Relaxed structures: Pbcn FeAl3Si2(001) on I41/amd Mg2NF(001)

1 cell of FeAl3Si2(001) on 2 of Mg2NF(001), with [010] along [110]; the film is strained by −2.2% and −2.3% in the plane and +1.2% along its normal. The learned potential PET-MAD placed the film on the substrate, for up to three pairs of terminations. DFT then relaxed up to 6 Å on each side of the interface, with the rest of the substrate held and the rest of the film rigid, and the same atoms of each slab alone.

The interface (18 Al, 16 F, 6 Fe, 32 Mg, 16 N and 12 Si atoms), relaxed in r2SCAN+rVV10:
100
Lattice="4.1561 4.1561 0 -4.1561 4.1561 0 0 0 46.08" pbc="T T F"
Mg 2.074 2.078 6.8
Mg 2.074 6.234 6.8
F -0.002 2.078 6.861
F -0.002 6.234 6.861
N -2.082 4.156 7.13
N 2.074 4.156 7.13
Mg -0.003 4.154 7.388
Mg 4.153 4.154 7.388
Mg -2.08 4.155 9.227
Mg 2.076 4.155 9.227
N -0.002 4.156 9.603
N 4.155 4.156 9.603
F 2.077 2.076 9.66
F 2.077 6.233 9.66
Mg -0.002 2.077 9.992
Mg -0.002 6.234 9.992
Mg 0 0 11.734
Mg 0 4.156 11.734
N 0 2.078 12.103
F -2.078 4.156 12.103
F 2.078 4.156 12.103
N 0 6.234 12.103
Mg -2.078 2.078 12.471
Mg 2.078 2.078 12.471
Mg 0 2.078 14.231
Mg 0 6.234 14.231
F 0 0 14.599
N -2.078 2.078 14.599
N 2.078 2.078 14.599
F 0 4.156 14.599
Mg -2.078 4.156 14.968
Mg 2.078 4.156 14.968
Mg -2.078 2.078 16.727
Mg 2.078 2.078 16.727
F 0 2.078 17.096
N -2.078 4.156 17.096
N 2.078 4.156 17.096
F 0 6.234 17.096
Mg 0 0 17.465
Mg 0 4.156 17.465
Mg -2.078 4.156 19.224
Mg 2.078 4.156 19.224
N 0 0 19.593
F -2.078 2.078 19.593
F 2.078 2.078 19.593
N 0 4.156 19.593
Mg 0 2.078 19.961
Mg 0 6.234 19.961
Mg -0.002 4.157 21.771
Mg 0.001 8.31 21.77
N -0.001 2.077 22.057
N -0.001 6.234 22.07
F -2.078 4.154 22.195
F 2.077 4.154 22.243
Mg -2.084 2.083 22.388
Mg -2.074 6.224 22.388
Mg -0.001 2.07 24.206
F -4.142 4.154 24.16
F -0.004 4.163 24.158
Mg -0.001 6.246 24.278
N 2.055 2.084 24.54
N 2.095 6.214 24.539
Mg 2.059 4.154 24.692
Mg -2.076 4.152 24.801
Al -1.96 2.038 26.468
Al 2.041 2.138 26.467
Al -1.128 4.213 27.68
Al 0.075 7.154 27.694
Si 1.416 4.213 27.831
Si 0.075 1.411 27.899
Fe -1.995 2.112 28.864
Fe 2.131 2.148 28.86
Si -2.72 4.182 29.672
Si 0.036 5.575 29.69
Al 0.03 3.043 29.873
Al 3.028 4.174 29.86
Al 2.058 2.075 31.196
Al 2.079 6.203 31.198
Al -3.038 4.106 32.513
Al -0.051 5.266 32.51
Si -0.055 2.731 32.67
Si 2.738 4.098 32.67
Fe 2.006 2.008 33.584
Fe 2.008 6.164 33.585
Si -1.417 4.1 34.5
Si -0.053 6.883 34.501
Al -0.052 1.108 34.655
Al 1.117 4.11 34.658
Al -2.106 6.201 35.947
Al 2.049 6.209 35.95
Al -1.102 4.15 37.208
Al -0.008 7.21 37.206
Si 0.015 1.415 37.403
Si 1.418 4.174 37.403
Fe -2.039 2.16 38.297
Fe -1.998 6.273 38.292
Si -2.78 4.222 39.104
Si 0.062 5.533 39.104
Al 0.069 2.972 39.375
Al 2.971 4.223 39.378

The strained slab of Pbcn FeAl3Si2(001) alone (18 Al, 6 Fe and 12 Si atoms), relaxed in r2SCAN+rVV10:
36
Lattice="4.1561 4.1561 0 -4.1561 4.1561 0 0 0 26.88" pbc="T T F"
Al -1.727 1.786 6.925
Al 1.78 2.429 6.925
Al -1.208 4.252 8.2
Al 0.092 7.109 8.2
Si 0.107 1.308 8.586
Si 1.304 4.268 8.583
Fe -1.998 2.114 9.436
Fe 2.11 2.163 9.436
Si -2.695 4.17 10.278
Si 0.011 5.621 10.277
Al -0.007 3.05 10.481
Al 3.045 4.154 10.48
Al 2.038 2.068 11.778
Al 2.063 6.196 11.779
Al -3.046 4.102 13.077
Al -0.059 5.262 13.074
Si -0.062 2.727 13.234
Si 2.73 4.094 13.234
Fe 1.999 2.004 14.148
Fe 2 6.16 14.149
Si -1.424 4.096 15.064
Si -0.061 6.879 15.065
Al -0.06 1.104 15.219
Al 1.109 4.106 15.222
Al -2.114 6.197 16.511
Al 2.041 6.205 16.514
Al -1.109 4.146 17.772
Al -0.015 7.207 17.77
Si 0.007 1.412 17.967
Si 1.411 4.17 17.967
Fe -2.047 2.156 18.861
Fe -2.005 6.269 18.856
Si -2.788 4.218 19.668
Si 0.054 5.529 19.668
Al 0.062 2.968 19.939
Al 2.963 4.219 19.942

The interface (18 Al, 16 F, 6 Fe, 32 Mg, 16 N and 12 Si atoms), relaxed in r2SCAN+rVV10:
100
Lattice="4.1561 4.1561 0 -4.1561 4.1561 0 0 0 46.08" pbc="T T F"
Mg 2.074 2.078 6.627
Mg 2.074 6.234 6.627
F -0.002 2.078 6.689
F -0.002 6.234 6.689
N -2.082 4.156 6.958
N 2.074 4.156 6.958
Mg -0.003 4.154 7.216
Mg 4.153 4.154 7.216
Mg -2.08 4.155 9.055
Mg 2.076 4.155 9.055
N -0.002 4.156 9.431
N 4.155 4.156 9.431
F 2.077 2.076 9.487
F 2.077 6.233 9.487
Mg -0.002 2.077 9.82
Mg -0.002 6.234 9.82
Mg 0 0 11.562
Mg 0 4.156 11.562
N 0 2.078 11.931
F -2.078 4.156 11.931
F 2.078 4.156 11.931
N 0 6.234 11.931
Mg -2.078 2.078 12.299
Mg 2.078 2.078 12.299
Mg 0 2.078 14.058
Mg 0 6.234 14.058
F 0 0 14.427
N -2.078 2.078 14.427
N 2.078 2.078 14.427
F 0 4.156 14.427
Mg -2.078 4.156 14.796
Mg 2.078 4.156 14.796
Mg -2.078 2.078 16.555
Mg 2.078 2.078 16.555
F 0 2.078 16.924
N -2.078 4.156 16.924
N 2.078 4.156 16.924
F 0 6.234 16.924
Mg 0 0 17.293
Mg 0 4.156 17.293
Mg -2.078 4.156 19.052
Mg 2.078 4.156 19.052
N 0 0 19.421
F -2.078 2.078 19.421
F 2.078 2.078 19.421
N 0 4.156 19.421
Mg 0 2.078 19.789
Mg 0 6.234 19.789
Mg 0.001 0.002 21.585
Mg -0.001 4.152 21.589
N -0.005 2.075 21.918
N 0.006 6.236 21.873
F -2.076 4.151 21.975
F 2.076 4.154 21.972
Mg 2.074 2.074 22.242
Mg 2.082 6.226 22.229
Mg 0 6.257 23.947
F 0.022 0.026 24.026
F -0.005 4.134 23.996
Mg 0.004 2.074 24.087
N -2.005 6.228 24.413
N 2.005 6.219 24.471
Mg -2.06 4.136 24.749
Mg 1.982 4.146 24.759
Al -1.437 6.237 26.346
Si 1.363 6.233 26.408
Al -0.049 0.742 26.732
Si -0.043 3.276 26.887
Fe -2.122 4.092 27.568
Fe 1.994 4.135 27.569
Si 1.351 2.021 28.491
Al -0.093 5.081 28.549
Al -1.39 2.014 28.62
Si -0.105 7.49 28.57
Al -2.188 4.1 29.934
Al 1.923 4.085 29.936
Al 1.002 1.978 31.222
Al -0.167 7.331 31.224
Si -1.542 1.975 31.395
Si -0.179 4.764 31.395
Fe -2.272 4.041 32.31
Fe 1.883 4.041 32.309
Si -0.177 0.604 33.226
Si -1.54 6.133 33.225
Al -0.176 3.141 33.38
Al 0.993 6.143 33.383
Al -2.246 4.096 34.675
Al 1.938 4.065 34.673
Al -0.14 0.968 35.939
Al -1.195 6.173 35.942
Si -0.107 3.504 36.162
Si 1.348 6.206 36.159
Fe -2.151 4.205 37.021
Fe 2.049 4.162 37.021
Si 1.224 2.134 37.816
Si -0.024 7.538 37.807
Al -1.325 2.124 38.246
Al -0.027 4.987 38.244
Al 2.314 3.776 39.518
Al -2.529 4.446 39.508

The strained slab of Pbcn FeAl3Si2(001) alone (18 Al, 6 Fe and 12 Si atoms), relaxed in r2SCAN+rVV10:
36
Lattice="4.1561 4.1561 0 -4.1561 4.1561 0 0 0 26.88" pbc="T T F"
Al -0.044 0.794 6.928
Al -1.338 6.244 6.928
Si -0.039 3.367 7.221
Si 1.234 6.249 7.22
Fe -2.115 4.128 8.029
Fe 1.996 4.174 8.029
Si 1.305 2.034 8.909
Si -0.098 7.594 8.908
Al -1.235 2.018 9.081
Al -0.115 5.054 9.081
Al -2.215 4.065 10.362
Al 1.933 4.073 10.361
Al 1.01 1.966 11.643
Al -0.167 7.295 11.64
Si -1.537 1.957 11.816
Si -0.173 4.747 11.815
Fe -2.267 4.024 12.73
Fe 1.888 4.024 12.729
Si -0.172 0.586 13.646
Si -1.535 6.115 13.646
Al -0.171 3.123 13.801
Al 0.998 6.125 13.803
Al 1.943 4.048 15.094
Al -2.241 4.079 15.096
Al -0.135 0.95 16.36
Al -1.19 6.155 16.363
Si -0.102 3.486 16.583
Si 1.354 6.188 16.579
Fe 2.054 4.145 17.442
Fe -2.146 4.188 17.442
Si 1.23 2.116 18.237
Si -0.018 7.52 18.227
Al -1.32 2.106 18.666
Al -0.022 4.969 18.664
Al 2.319 3.758 19.938
Al -2.524 4.429 19.929

The interface (18 Al, 16 F, 6 Fe, 32 Mg, 16 N and 12 Si atoms), relaxed in r2SCAN+rVV10:
100
Lattice="4.1561 4.1561 0 -4.1561 4.1561 0 0 0 48" pbc="T T F"
Mg 2.074 2.078 7.091
Mg 2.074 6.234 7.091
F -0.002 2.078 7.153
F -0.002 6.234 7.153
N -2.082 4.156 7.422
N 2.074 4.156 7.422
Mg -0.003 4.154 7.679
Mg 4.153 4.154 7.679
Mg -2.08 4.155 9.518
Mg 2.076 4.155 9.518
N -0.002 4.156 9.895
N 4.155 4.156 9.895
F 2.077 2.076 9.951
F 2.077 6.233 9.951
Mg -0.002 2.077 10.284
Mg -0.002 6.234 10.284
Mg 0 0 12.026
Mg 0 4.156 12.026
N 0 2.078 12.395
F -2.078 4.156 12.395
F 2.078 4.156 12.395
N 0 6.234 12.395
Mg -2.078 2.078 12.763
Mg 2.078 2.078 12.763
Mg 0 2.078 14.522
Mg 0 6.234 14.522
F 0 0 14.891
N -2.078 2.078 14.891
N 2.078 2.078 14.891
F 0 4.156 14.891
Mg -2.078 4.156 15.26
Mg 2.078 4.156 15.26
Mg -2.078 2.078 17.019
Mg 2.078 2.078 17.019
F 0 2.078 17.388
N -2.078 4.156 17.388
N 2.078 4.156 17.388
F 0 6.234 17.388
Mg 0 0 17.756
Mg 0 4.156 17.756
Mg -2.078 4.156 19.516
Mg 2.078 4.156 19.516
N 0 0 19.884
F -2.078 2.078 19.884
F 2.078 2.078 19.884
N 0 4.156 19.884
Mg 0 2.078 20.253
Mg 0 6.234 20.253
Mg 0.003 4.156 22.026
Mg 4.15 4.154 22.044
F -2.082 4.15 22.328
N -0.028 2.083 22.367
F 2.079 4.162 22.422
N 0.024 6.227 22.377
Mg -2.082 2.093 22.704
Mg -2.076 6.215 22.691
Mg 0.028 2.083 24.478
Mg -0.034 6.216 24.52
F 0.003 8.301 24.626
F 0.017 4.16 24.721
N -2.088 6.211 24.761
N -2.067 2.092 25.015
Mg 2.065 4.001 25.24
Mg -2.137 4.304 25.37
Al -1.881 1.999 26.875
Al 3.336 3.952 28.016
Al 0.564 2.805 28.081
Si -2.352 4.109 28.293
Si 0.4 5.351 28.392
Fe -1.624 1.995 29.241
Fe -1.606 6.102 29.242
Si 0.41 1.247 30.041
Si 1.85 4.036 30.048
Al -0.746 3.986 30.277
Al 0.417 7.045 30.257
Al -1.73 1.896 31.568
Al -1.704 6.035 31.555
Al 0.332 0.947 32.866
Al 1.492 3.933 32.863
Si -1.043 3.93 33.023
Si 0.324 6.723 33.023
Fe -1.766 1.836 33.938
Fe -1.766 5.991 33.937
Si 0.325 2.568 34.853
Si 3.108 3.931 34.854
Al -2.667 3.932 35.009
Al 0.335 5.101 35.011
Al -1.712 1.871 36.296
Al -1.724 6.043 36.315
Al 0.372 2.902 37.579
Al 3.429 3.999 37.612
Si -2.351 4.003 37.79
Si 0.42 5.416 37.812
Fe -1.624 1.966 38.604
Fe -1.645 6.138 38.659
Si 0.493 1.23 39.504
Si 1.757 3.986 39.543
Al -0.826 4.094 39.816
Al 0.391 6.961 39.83
Al -1.523 1.711 41.054

The strained slab of Pbcn FeAl3Si2(001) alone (18 Al, 6 Fe and 12 Si atoms), relaxed in r2SCAN+rVV10:
36
Lattice="4.1561 4.1561 0 -4.1561 4.1561 0 0 0 28" pbc="T T F"
Al -1.928 2.063 6.854
Al 0.487 2.743 8.133
Al 3.338 3.957 8.134
Si -2.438 4.075 8.43
Si 0.386 5.29 8.415
Fe -1.65 1.939 9.311
Fe -1.638 6.075 9.271
Si 0.386 1.228 10.143
Si 1.796 3.992 10.13
Al -0.76 3.957 10.34
Al 0.386 6.978 10.322
Al -1.751 1.864 11.634
Al -1.725 6.018 11.622
Al 0.317 0.918 12.927
Al 1.477 3.905 12.924
Si -1.059 3.901 13.084
Si 0.308 6.694 13.084
Fe -1.782 1.808 13.999
Fe -1.782 5.962 13.998
Si 0.31 2.539 14.914
Si 3.093 3.903 14.915
Al -2.682 3.903 15.069
Al 0.32 5.072 15.072
Al -1.727 1.842 16.357
Al -1.74 6.015 16.376
Al 0.356 2.873 17.64
Al 3.413 3.97 17.673
Si -2.366 3.975 17.851
Si 0.405 5.388 17.873
Fe -1.639 1.937 18.665
Fe -1.66 6.11 18.72
Si 0.478 1.201 19.565
Si 1.742 3.957 19.604
Al -0.841 4.065 19.876
Al 0.376 6.933 19.89
Al -1.538 1.682 21.115
